Relaxed structures from a DFT study of these cases:
- Mo(C6H6)2 adsorbed on a full inhibitor layer of acetylacetone (enol) (bound by Hacac + OH* → C5H7O2* + H2O; 3.6 per nm²) on amorphous Al2O3 with 7.2 OH per nm²
- the reaction [C5H7O2]* + Mo(C6H6)2 → [C5H7O2]Mo(C6H6)* + C6H6 at a full inhibitor layer of acetylacetone (enol) (bound by Hacac + OH* → C5H7O2* + H2O; 3.6 per nm²) on amorphous Al2O3 with 7.2 OH per nm²
- the reaction Mo(C6H6)2 → Mo(C6H6)* + C6H6 at a full inhibitor layer of acetylacetone (enol) (bound by Hacac + OH* → C5H7O2* + H2O; 3.6 per nm²) on amorphous Al2O3 with 7.2 OH per nm²
- Mo(C6H6)2 adsorbed on a full inhibitor layer of acetylacetone (enol) (bound by Hacac + OH* → C5H7O2* + H2O; 3.6 per nm²), less one molecule per cell, on amorphous Al2O3 with 7.2 OH per nm²
- the reaction [C5H7O2]* + Mo(C6H6)2 → [C5H7O2]Mo(C6H6)* + C6H6 at a full inhibitor layer of acetylacetone (enol) (bound by Hacac + OH* → C5H7O2* + H2O; 3.6 per nm²), less one molecule per cell, on amorphous Al2O3 with 7.2 OH per nm²
- the reaction Mo(C6H6)2 → Mo(C6H6)* + C6H6 at a full inhibitor layer of acetylacetone (enol) (bound by Hacac + OH* → C5H7O2* + H2O; 3.6 per nm²), less one molecule per cell, on amorphous Al2O3 with 7.2 OH per nm²

They can include metastable forms and reference structures, such as a clean host or a free molecule. Learned potentials proposed many of the starting structures, and made any amorphous part.

A slab (Al36C21H38MoO64), relaxed in r2SCAN+rVV10 with the first 52 atoms held:
160
Lattice="10.3634 0 0 -0.0736 10.699 0 0 0 32.5" pbc="T T F"
H 0.559 4.656 6
H 9.607 0.713 6.199
H 5.632 10.403 6.731
O 0.467 5.129 6.829
O 9.748 10.666 6.761
H 9.216 6.821 7.071
O 5.081 10.394 7.52
H 5.85 3.325 7.611
H 1.074 0.032 7.696
O 8.667 6.339 7.703
O 9.895 2.857 7.856
O 7.309 9.059 7.923
O 7.394 1.112 8.008
O 5.21 2.731 8.013
O 2.407 3.369 8.13
Al 9.449 4.684 8.081
Al 1.776 5.05 8.104
O 2.843 6.349 8.106
Al 8.641 10.293 8.097
O 1.708 0.529 8.281
Al 1.059 2.227 8.485
Al 5.694 1.061 8.626
O 7.882 4.029 8.639
O 9.609 8.793 8.656
Al 8.473 2.212 8.85
Al 5.698 9.097 8.78
Al 8.071 7.672 8.858
O 3.776 9.044 9.201
Al 3.864 3.176 9.336
O 0.419 4.942 9.326
O 9.387 0.712 9.424
Al 3.141 7.388 9.432
O 4.031 1.361 9.509
O 6.329 7.542 9.528
Al 2.936 10.63 9.5
O 5.972 10.427 9.972
Al 6.879 4.149 10.114
O 0.801 2.328 10.245
O 5.134 4.168 10.174
Al 10.305 8.272 10.16
O 1.593 7.613 10.329
O 9.011 7.104 10.36
O 7.605 2.534 10.503
O 2.728 4.054 10.619
Al 0.226 0.58 10.739
O 4.096 6.629 10.674
Al 0.954 4.024 10.781
O 1.936 10.629 10.955
O 7.274 5.504 11.122
Al 5.875 6.843 11.183
O 9.971 9.604 11.252
Al 4.009 4.947 11.604
Al 8.874 5.952 11.726
Al 5.96 10.147 11.684
O 10.034 4.594 11.915
Al 1.969 7.23 12.029
Al 8.108 1.814 12.062
O 9.806 1.287 12.228
O 6.418 8.43 12.228
O 7.091 0.503 12.508
O 2.489 5.648 12.564
O 5.205 5.978 12.613
O 4.452 10.489 12.611
O 4.603 3.472 12.7
O 0.272 7.426 12.658
Al 2.571 10.413 12.658
O 2.744 8.542 12.902
Al 10.077 9.134 12.895
O 7.783 3.136 13.186
O 2.38 1.362 13.401
O 8.627 5.925 13.592
O 0.872 10.205 13.584
Al 6.096 3.203 13.732
Al 0.402 1.215 13.768
Al 3.573 2.558 13.809
Al 9.579 4.299 13.774
Al 7.107 8.465 13.917
O 0.422 2.991 13.983
O 8.878 8.561 14.045
Al 5.179 0.038 14.288
Al 2.302 5.34 14.294
Al 5.178 6.084 14.314
Al 10.006 6.999 14.421
O 5.096 1.802 14.508
H 1.236 3.276 14.476
O 0.597 5.511 14.553
Al 2.896 8.31 14.659
O 2.805 3.782 14.768
O 6.059 4.615 14.781
O 6.522 7.095 14.848
O 6.674 9.964 14.836
O 3.519 6.616 14.878
O 9.446 1.071 15.074
O 3.84 9.716 15.119
O 1.139 8.078 15.2
Al 7.564 5.525 15.323
O 8.769 4.132 15.433
H 0.7 8.896 15.505
Al 8.127 0.006 15.805
O 8.997 6.681 16.067
O 7.5 1.716 16.189
Al 9.146 2.578 16.171
O 9.59 9.703 16.534
O 0.628 2.545 16.58
H 4.09 10.103 16.554
H 6.806 1.9 16.825
H 3.153 3.419 16.898
H 0.882 5.609 16.905
O 6.779 5.422 17.028
H 1.687 10.058 16.96
H 3.074 1.692 17.071
C 9.409 6.456 17.295
H 1.03 7.304 17.273
O 7.227 10.253 17.491
O 4.332 10.363 17.521
C 2.786 2.627 17.556
C 1.303 2.723 17.649
C 0.491 6.402 17.552
H 5.037 6.957 17.586
H 5.3 10.225 17.566
C 10.057 10.01 17.699
C 1.167 9.97 17.918
O 8.848 2.883 18.05
H 2.789 6.057 18.15
C 7.286 5.59 18.172
C 8.56 6.145 18.343
H 3.258 2.686 18.536
C 4.558 7.245 18.514
H 1.394 8.948 18.506
H 1.537 0.102 18.572
H 0.678 6.152 18.588
C 7.842 10.519 18.601
C 9.217 10.427 18.747
C 3.263 6.738 18.841
Mo 3.273 8.937 18.808
C 0.694 2.969 18.881
C 9.674 3.001 19.021
H 5.466 5.121 19.171
H 6.186 8.492 19.182
H 6.76 3.934 19.328
C 6.536 5.004 19.324
H 9.002 6.113 19.329
C 5.22 8.084 19.448
H 6.81 1.373 19.487
C 7.061 0.331 19.717
H 9.665 10.687 19.698
H 1.314 3.087 19.758
H 6.045 10.491 19.775
C 2.609 7.144 20.036
H 6.825 5.435 20.281
H 1.603 6.804 20.251
C 9.121 3.181 20.405
H 8.168 2.671 20.52
H 8.949 4.243 20.596
C 4.517 8.59 20.576
H 7.568 0.299 20.68
C 3.188 8.135 20.864
H 9.825 2.82 21.154
H 4.983 9.32 21.227
H 2.651 8.518 21.724

A slab (Al36C15H32O64), relaxed in r2SCAN+rVV10 with the first 52 atoms held:
147
Lattice="10.3634 0 0 -0.0736 10.699 0 0 0 30" pbc="T T F"
H 0.559 4.656 6
H 9.607 0.713 6.199
H 5.632 10.403 6.731
O 0.467 5.129 6.829
O 9.748 10.666 6.761
H 9.216 6.821 7.071
O 5.081 10.394 7.52
H 5.85 3.325 7.611
H 1.074 0.032 7.696
O 8.667 6.339 7.703
O 9.895 2.857 7.856
O 7.309 9.059 7.923
O 7.394 1.112 8.008
O 5.21 2.731 8.013
O 2.407 3.369 8.13
Al 9.449 4.684 8.081
Al 1.776 5.05 8.104
O 2.843 6.349 8.106
Al 8.641 10.293 8.097
O 1.708 0.529 8.281
Al 1.059 2.227 8.485
Al 5.694 1.061 8.626
O 7.882 4.029 8.639
O 9.609 8.793 8.656
Al 8.473 2.212 8.85
Al 5.698 9.097 8.78
Al 8.071 7.672 8.858
O 3.776 9.044 9.201
Al 3.864 3.176 9.336
O 0.419 4.942 9.326
O 9.387 0.712 9.424
Al 3.141 7.388 9.432
O 4.031 1.361 9.509
O 6.329 7.542 9.528
Al 2.936 10.63 9.5
O 5.972 10.427 9.972
Al 6.879 4.149 10.114
O 0.801 2.328 10.245
O 5.134 4.168 10.174
Al 10.305 8.272 10.16
O 1.593 7.613 10.329
O 9.011 7.104 10.36
O 7.605 2.534 10.503
O 2.728 4.054 10.619
Al 0.226 0.58 10.739
O 4.096 6.629 10.674
Al 0.954 4.024 10.781
O 1.936 10.629 10.955
O 7.274 5.504 11.122
Al 5.875 6.843 11.183
O 9.971 9.604 11.252
Al 4.009 4.947 11.604
Al 5.891 10.104 11.63
Al 8.89 5.949 11.72
O 10.017 4.561 11.91
Al 8.027 1.827 12.079
Al 2.008 7.267 12.069
O 9.708 1.26 12.227
O 6.427 8.447 12.194
O 6.821 0.628 12.539
O 4.391 10.496 12.493
O 2.509 5.658 12.564
O 5.227 5.994 12.627
O 0.263 7.374 12.592
O 4.566 3.527 12.718
Al 2.548 10.406 12.674
Al 10.114 9.085 12.896
O 2.706 8.561 13.066
O 7.743 3.156 13.196
O 2.39 1.347 13.426
O 8.607 5.898 13.593
O 0.834 10.23 13.571
Al 6.064 3.308 13.737
Al 0.299 1.181 13.781
Al 3.552 2.567 13.821
Al 9.569 4.282 13.774
Al 7.139 8.45 13.874
Al 5.458 0.225 13.966
O 0.37 2.939 14.014
O 8.89 8.495 14.002
Al 2.307 5.334 14.294
Al 5.167 6.137 14.334
Al 10.007 6.955 14.367
O 5.126 1.879 14.476
H 1.206 3.234 14.47
O 0.58 5.449 14.485
O 6.796 10.002 14.662
O 2.756 3.757 14.798
O 6.046 4.669 14.85
O 3.514 6.589 14.895
O 6.544 7.128 14.853
Al 2.881 8.332 14.934
O 4.235 9.722 14.927
O 9.349 1.024 15.09
O 0.99 8.011 15.072
Al 7.577 5.56 15.339
O 8.733 4.116 15.45
H 0.687 8.657 15.723
Al 7.972 0.038 15.838
H 4.635 9.646 15.806
O 9.129 6.624 16.082
O 7.409 1.716 16.234
Al 9.08 2.542 16.153
O 0.546 2.482 16.595
O 2.775 8.631 16.722
H 1.033 5.229 16.833
H 6.723 1.922 16.868
O 9.113 9.863 16.914
H 2.833 1.271 16.955
H 3.093 2.992 16.981
H 1.327 6.948 17.042
H 3.018 9.5 17.04
O 6.844 5.671 17.085
C 9.636 6.253 17.235
O 6.494 10.158 17.156
C 0.741 6.111 17.416
C 2.662 2.168 17.56
C 1.191 2.393 17.686
O 8.771 2.768 18.037
H 0.736 8.805 18.095
C 9.056 9.472 18.138
C 7.436 5.752 18.194
C 8.819 5.946 18.308
C 6.622 9.616 18.293
H 4.76 8.604 18.431
H 3.154 2.068 18.527
H 0.975 5.933 18.464
C 0.013 9.232 18.793
C 0.571 2.503 18.935
C 7.872 9.313 18.852
C 9.556 2.693 19.037
C 5.355 9.303 19.029
H 0.413 10.21 19.089
H 4.758 10.214 19.127
H 9.287 5.789 19.27
H 6.07 4.627 19.369
C 6.581 5.592 19.413
H 5.804 6.359 19.392
H 10.288 8.611 19.683
H 1.165 2.434 19.836
H 7.921 8.906 19.851
H 5.537 8.883 20.017
H 7.894 3.124 20.308
H 7.149 5.67 20.338
C 8.922 2.782 20.397
H 8.921 1.793 20.863
H 9.484 3.45 21.051

A slab (Al36C27H44MoO64), relaxed in r2SCAN+rVV10 with the first 52 atoms held:
172
Lattice="10.3634 0 0 -0.0736 10.699 0 0 0 32.5" pbc="T T F"
H 0.559 4.656 6
H 9.607 0.713 6.199
H 5.632 10.403 6.731
O 0.467 5.129 6.829
O 9.748 10.666 6.761
H 9.216 6.821 7.071
O 5.081 10.394 7.52
H 5.85 3.325 7.611
H 1.074 0.032 7.696
O 8.667 6.339 7.703
O 9.895 2.857 7.856
O 7.309 9.059 7.923
O 7.394 1.112 8.008
O 5.21 2.731 8.013
O 2.407 3.369 8.13
Al 9.449 4.684 8.081
Al 1.776 5.05 8.104
O 2.843 6.349 8.106
Al 8.641 10.293 8.097
O 1.708 0.529 8.281
Al 1.059 2.227 8.485
Al 5.694 1.061 8.626
O 7.882 4.029 8.639
O 9.609 8.793 8.656
Al 8.473 2.212 8.85
Al 5.698 9.097 8.78
Al 8.071 7.672 8.858
O 3.776 9.044 9.201
Al 3.864 3.176 9.336
O 0.419 4.942 9.326
O 9.387 0.712 9.424
Al 3.141 7.388 9.432
O 4.031 1.361 9.509
O 6.329 7.542 9.528
Al 2.936 10.63 9.5
O 5.972 10.427 9.972
Al 6.879 4.149 10.114
O 0.801 2.328 10.245
O 5.134 4.168 10.174
Al 10.305 8.272 10.16
O 1.593 7.613 10.329
O 9.011 7.104 10.36
O 7.605 2.534 10.503
O 2.728 4.054 10.619
Al 0.226 0.58 10.739
O 4.096 6.629 10.674
Al 0.954 4.024 10.781
O 1.936 10.629 10.955
O 7.274 5.504 11.122
Al 5.875 6.843 11.183
O 9.971 9.604 11.252
Al 4.009 4.947 11.604
Al 5.91 10.097 11.632
Al 8.891 5.957 11.725
O 10.013 4.57 11.903
Al 8.042 1.816 12.073
Al 1.987 7.26 12.066
O 9.728 1.263 12.22
O 6.426 8.44 12.22
O 4.4 10.504 12.472
O 6.86 0.595 12.554
O 2.508 5.664 12.57
O 5.224 5.999 12.635
O 0.231 7.363 12.584
O 4.577 3.519 12.699
Al 2.562 10.396 12.656
Al 10.111 9.084 12.9
O 2.701 8.559 13.035
O 7.748 3.143 13.189
O 2.405 1.345 13.415
O 8.602 5.881 13.613
O 0.854 10.224 13.552
Al 0.389 1.199 13.74
Al 6.071 3.304 13.717
Al 3.566 2.574 13.81
Al 9.585 4.27 13.766
O 0.421 2.959 13.932
Al 7.116 8.441 13.918
Al 5.429 0.204 13.972
O 8.873 8.521 14.016
Al 2.311 5.358 14.306
Al 5.171 6.139 14.345
H 1.244 3.261 14.407
Al 9.987 6.942 14.378
O 5.142 1.873 14.461
O 0.581 5.444 14.492
O 6.755 10.004 14.718
O 2.782 3.778 14.779
O 6.054 4.657 14.834
O 3.516 6.624 14.915
O 6.551 7.107 14.902
Al 2.847 8.38 14.902
O 4.248 9.682 14.895
O 9.405 1.024 15.025
O 0.966 7.99 15.025
O 8.779 4.045 15.447
Al 7.598 5.502 15.359
Al 8.065 0.084 15.663
H 0.741 8.639 15.706
H 4.613 9.69 15.81
O 9.118 6.594 16.097
H 2.922 1.061 16.232
Al 9.218 2.506 16.197
O 7.545 1.632 16.413
O 0.73 2.233 16.377
O 2.491 8.945 16.588
H 3.546 2.6 16.82
H 1.229 5.615 16.831
H 3.113 9.566 16.973
O 8.484 9.808 17.017
C 2.925 1.739 17.086
H 6.902 1.705 17.121
O 6.908 5.427 17.112
H 1.209 7.323 17.23
C 9.652 6.274 17.258
C 1.538 2.21 17.353
O 5.394 9.839 17.383
C 0.758 6.361 17.479
H 4.868 6.788 17.625
H 3.361 1.237 17.951
C 5.749 8.709 18.013
O 9.218 2.799 18.063
C 8.256 9.2 18.137
C 7.535 5.452 18.207
H 3.72 8.004 18.177
C 8.885 5.814 18.306
C 4.737 7.637 18.304
H 0.986 6.112 18.514
C 7.094 8.516 18.477
H -0.058 8.792 18.498
C 1.137 2.592 18.641
H 5.344 2.253 18.755
C 10.168 2.838 18.932
C 9.439 9.176 19.04
H 7.762 1.648 19.175
H 5.72 5.128 19.277
H 9.378 5.688 19.259
H 4.877 7.259 19.325
H 7.207 7.785 19.271
H 2.191 9.366 19.285
H 9.689 10.205 19.312
H 1.866 2.618 19.439
C 6.79 5.004 19.424
Mo 5.782 10.152 19.514
C 5.61 1.606 19.583
H 6.978 3.936 19.569
C 6.984 1.253 19.813
H 9.282 8.599 19.95
H 3.543 1.241 20.19
H 7.118 5.524 20.325
C 1.979 9.236 20.342
C 4.584 1.05 20.407
C 9.781 3.08 20.361
H 9 3.833 20.436
H 2.682 7.209 20.394
H 1.265 0.518 20.584
H 9.367 2.162 20.788
C 7.305 0.352 20.885
H 8.327 0.014 21.011
H 0.28 3.377 20.957
C 2.249 8.023 20.964
C 1.414 10.276 21.074
C 4.922 0.096 21.413
C 6.208 10.484 21.692
H 4.06 10.287 21.951
C 1.961 7.851 22.315
H 6.449 9.736 22.434
C 1.125 10.107 22.422
H 2.175 6.905 22.798
H 0.759 0.221 22.989
C 1.401 8.893 23.045
H 1.179 8.761 24.097

A slab (Al36C21H38MoO64), relaxed in r2SCAN+rVV10 with the first 52 atoms held:
160
Lattice="10.3634 0 0 -0.0736 10.699 0 0 0 32.5" pbc="T T F"
H 0.559 4.656 6
H 9.607 0.713 6.199
H 5.632 10.403 6.731
O 0.467 5.129 6.829
O 9.748 10.666 6.761
H 9.216 6.821 7.071
O 5.081 10.394 7.52
H 5.85 3.325 7.611
H 1.074 0.032 7.696
O 8.667 6.339 7.703
O 9.895 2.857 7.856
O 7.309 9.059 7.923
O 7.394 1.112 8.008
O 5.21 2.731 8.013
O 2.407 3.369 8.13
Al 9.449 4.684 8.081
Al 1.776 5.05 8.104
O 2.843 6.349 8.106
Al 8.641 10.293 8.097
O 1.708 0.529 8.281
Al 1.059 2.227 8.485
Al 5.694 1.061 8.626
O 7.882 4.029 8.639
O 9.609 8.793 8.656
Al 8.473 2.212 8.85
Al 5.698 9.097 8.78
Al 8.071 7.672 8.858
O 3.776 9.044 9.201
Al 3.864 3.176 9.336
O 0.419 4.942 9.326
O 9.387 0.712 9.424
Al 3.141 7.388 9.432
O 4.031 1.361 9.509
O 6.329 7.542 9.528
Al 2.936 10.63 9.5
O 5.972 10.427 9.972
Al 6.879 4.149 10.114
O 0.801 2.328 10.245
O 5.134 4.168 10.174
Al 10.305 8.272 10.16
O 1.593 7.613 10.329
O 9.011 7.104 10.36
O 7.605 2.534 10.503
O 2.728 4.054 10.619
Al 0.226 0.58 10.739
O 4.096 6.629 10.674
Al 0.954 4.024 10.781
O 1.936 10.629 10.955
O 7.274 5.504 11.122
Al 5.875 6.843 11.183
O 9.971 9.604 11.252
Al 4.009 4.947 11.604
Al 5.908 10.1 11.632
Al 8.891 5.954 11.723
O 10.014 4.568 11.903
Al 8.041 1.819 12.074
Al 1.993 7.262 12.067
O 9.726 1.266 12.212
O 6.428 8.441 12.211
O 4.401 10.498 12.482
O 6.854 0.602 12.552
O 2.508 5.663 12.571
O 5.224 5.999 12.633
O 0.24 7.365 12.587
O 4.575 3.522 12.701
Al 2.56 10.401 12.66
Al 10.115 9.085 12.901
O 2.703 8.562 13.045
O 7.75 3.151 13.186
O 2.407 1.348 13.414
O 8.602 5.882 13.61
O 0.849 10.231 13.56
Al 0.366 1.203 13.74
Al 6.072 3.308 13.716
Al 3.567 2.574 13.813
Al 9.573 4.266 13.769
O 0.416 2.961 13.937
Al 7.124 8.439 13.902
Al 5.436 0.209 13.977
O 8.878 8.515 14.012
Al 2.307 5.353 14.306
Al 5.169 6.138 14.344
H 1.242 3.26 14.407
Al 9.989 6.942 14.376
O 5.148 1.877 14.462
O 0.576 5.441 14.496
O 6.766 9.997 14.706
O 2.775 3.773 14.783
O 6.052 4.659 14.834
O 3.515 6.617 14.911
O 6.548 7.112 14.885
Al 2.858 8.368 14.909
O 4.237 9.706 14.92
O 9.352 1.047 14.985
O 0.972 7.99 15.032
Al 7.589 5.514 15.355
O 8.759 4.046 15.455
Al 8.063 0.069 15.677
H 0.746 8.61 15.737
H 4.625 9.713 15.823
O 9.107 6.596 16.093
H 2.873 1.027 16.196
Al 9.19 2.5 16.197
O 0.69 2.176 16.378
O 7.56 1.591 16.489
O 2.551 8.836 16.635
H 3.52 2.542 16.811
H 1.159 5.52 16.84
H 3.027 9.588 16.99
O 8.713 9.818 16.972
C 2.889 1.684 17.066
O 6.86 5.512 17.101
H 1.222 7.233 17.21
H 6.992 1.578 17.265
C 1.508 2.169 17.348
C 9.622 6.277 17.262
O 5.718 10.007 17.292
C 0.73 6.299 17.479
H 3.33 1.165 17.918
H 4.057 7.982 17.904
C 5.999 8.93 18.029
O 9.211 2.859 18.062
C 8.504 9.309 18.142
C 7.467 5.557 18.204
C 8.828 5.874 18.315
H 0.953 6.058 18.517
H 0.209 8.914 18.49
C 1.127 2.589 18.627
C 4.86 8.178 18.62
C 7.315 8.732 18.569
H 5.126 2.42 18.818
C 10.168 2.896 18.917
C 9.708 9.309 19.029
H 5.164 7.282 19.148
H 5.62 5.229 19.217
H 7.574 2.076 19.314
H 9.305 5.744 19.275
H 9.953 10.347 19.282
H 1.86 2.62 19.421
C 6.687 5.18 19.425
H 7.391 8.059 19.416
H 4.341 8.864 19.384
Mo 5.839 10.347 19.504
C 5.428 1.772 19.631
H 6.915 4.144 19.686
C 6.822 1.591 19.92
H 9.545 8.749 19.949
H 3.396 1.161 20.15
C 9.814 3.223 20.341
H 6.945 5.798 20.287
C 4.447 1.072 20.391
H 8.865 3.747 20.407
H 0.239 3.814 20.808
C 7.214 0.664 20.935
H 9.72 2.298 20.916
H 8.264 0.436 21.072
C 4.866 0.134 21.384
C 6.169 10.648 21.692
H 4.052 10.213 21.874
H 6.473 9.913 22.424

A slab (Al36C27H44MoO64), relaxed in r2SCAN+rVV10 with the first 52 atoms held:
172
Lattice="10.3634 0 0 -0.0736 10.699 0 0 0 32.5" pbc="T T F"
H 0.559 4.656 6
H 9.607 0.713 6.199
H 5.632 10.403 6.731
O 0.467 5.129 6.829
O 9.748 10.666 6.761
H 9.216 6.821 7.071
O 5.081 10.394 7.52
H 5.85 3.325 7.611
H 1.074 0.032 7.696
O 8.667 6.339 7.703
O 9.895 2.857 7.856
O 7.309 9.059 7.923
O 7.394 1.112 8.008
O 5.21 2.731 8.013
O 2.407 3.369 8.13
Al 9.449 4.684 8.081
Al 1.776 5.05 8.104
O 2.843 6.349 8.106
Al 8.641 10.293 8.097
O 1.708 0.529 8.281
Al 1.059 2.227 8.485
Al 5.694 1.061 8.626
O 7.882 4.029 8.639
O 9.609 8.793 8.656
Al 8.473 2.212 8.85
Al 5.698 9.097 8.78
Al 8.071 7.672 8.858
O 3.776 9.044 9.201
Al 3.864 3.176 9.336
O 0.419 4.942 9.326
O 9.387 0.712 9.424
Al 3.141 7.388 9.432
O 4.031 1.361 9.509
O 6.329 7.542 9.528
Al 2.936 10.63 9.5
O 5.972 10.427 9.972
Al 6.879 4.149 10.114
O 0.801 2.328 10.245
O 5.134 4.168 10.174
Al 10.305 8.272 10.16
O 1.593 7.613 10.329
O 9.011 7.104 10.36
O 7.605 2.534 10.503
O 2.728 4.054 10.619
Al 0.226 0.58 10.739
O 4.096 6.629 10.674
Al 0.954 4.024 10.781
O 1.936 10.629 10.955
O 7.274 5.504 11.122
Al 5.875 6.843 11.183
O 9.971 9.604 11.252
Al 4.009 4.947 11.604
Al 5.9 10.117 11.641
Al 8.885 5.95 11.722
O 10.028 4.576 11.921
Al 8.032 1.826 12.084
Al 2.003 7.264 12.068
O 9.721 1.272 12.222
O 6.424 8.447 12.195
O 4.399 10.49 12.512
O 6.85 0.608 12.565
O 2.491 5.648 12.552
O 5.227 5.982 12.613
O 0.267 7.402 12.619
O 4.555 3.526 12.717
Al 2.552 10.399 12.688
Al 10.103 9.109 12.894
O 2.719 8.541 13.065
O 7.731 3.16 13.187
O 2.362 1.371 13.384
O 8.62 5.923 13.593
O 0.84 10.234 13.574
Al 6.058 3.295 13.729
Al 0.334 1.209 13.761
Al 3.541 2.565 13.813
Al 9.59 4.314 13.788
Al 7.123 8.457 13.878
Al 5.411 0.212 14.023
O 0.377 2.967 14.034
O 8.879 8.539 14.014
Al 2.304 5.322 14.279
Al 5.168 6.114 14.315
Al 10.014 6.996 14.391
O 5.11 1.885 14.478
H 1.223 3.25 14.488
O 0.591 5.492 14.52
O 6.729 9.973 14.726
O 2.741 3.748 14.799
O 6.044 4.657 14.837
O 6.53 7.118 14.826
O 3.517 6.554 14.863
Al 2.888 8.309 14.929
O 4.017 9.883 14.947
O 9.361 1.053 15.052
O 0.998 8.083 15.138
Al 7.566 5.567 15.322
O 8.726 4.134 15.439
H 0.606 8.831 15.616
Al 7.974 10.687 15.804
H 4.148 9.863 15.911
Al 9.051 2.553 16.14
O 9.081 6.659 16.068
O 7.421 1.663 16.209
O 0.501 2.492 16.656
O 3.094 8.447 16.74
O 9.379 9.788 16.685
H 6.75 1.847 16.867
H 0.95 5.351 16.916
H 2.989 3.251 17.006
O 6.778 5.698 17.046
H 1.223 7.067 17.08
H 3.544 7.673 17.084
H 2.872 1.536 17.276
C 9.543 6.369 17.261
O 6.871 10.099 17.311
C 0.641 6.238 17.481
C 2.603 2.505 17.708
C 1.115 2.626 17.762
H 1.231 8.985 17.886
H 1.21 0.009 17.987
O 8.669 2.861 18.002
C 9.601 9.822 17.953
C 7.314 5.895 18.167
C 8.688 6.131 18.322
C 0.67 9.793 18.363
H 0.857 6.081 18.537
C 7.238 9.965 18.517
H 3.061 2.611 18.691
C 8.583 9.908 18.903
C 0.451 2.853 18.973
C 9.423 2.935 19.026
H 5.635 6.597 19.241
H 5.342 9.256 19.169
H 9.12 6.046 19.308
H 5.882 4.862 19.352
C 6.4 5.823 19.353
H 0.793 9.753 19.444
C 6.142 9.899 19.54
H 5.782 0.199 19.658
H 1.022 2.937 19.887
H 8.842 9.853 19.953
H 0.071 7.786 20.138
C 8.726 3.1 20.343
H 6.919 5.966 20.299
H 7.972 2.316 20.442
H 8.198 4.054 20.355
H 6.497 9.555 20.511
H 0.158 0.653 20.921
H 8.15 7.747 21.115
H 9.41 3.059 21.189
C 10.307 7.566 21.189
H 2.068 7.348 21.578
C 9.005 7.539 21.748
C 0.122 0.397 21.974
C 1.073 7.319 22.007
H 8.32 0.494 22.092
H 2.274 0.187 22.168
C 9.238 0.314 22.64
C 1.322 0.143 22.683
Mo 10.248 9.029 22.941
C 8.83 7.26 23.126
C 0.899 7.04 23.385
H 7.835 7.243 23.555
C 9.96 7.009 23.943
H 1.762 6.858 24.015
C 9.115 10.684 24.016
C 1.2 10.511 24.06
H 8.159 10.608 24.522
H 2.116 10.3 24.6
C -0.048 10.434 24.727
H 9.829 6.803 24.999
H 10.277 10.164 25.776
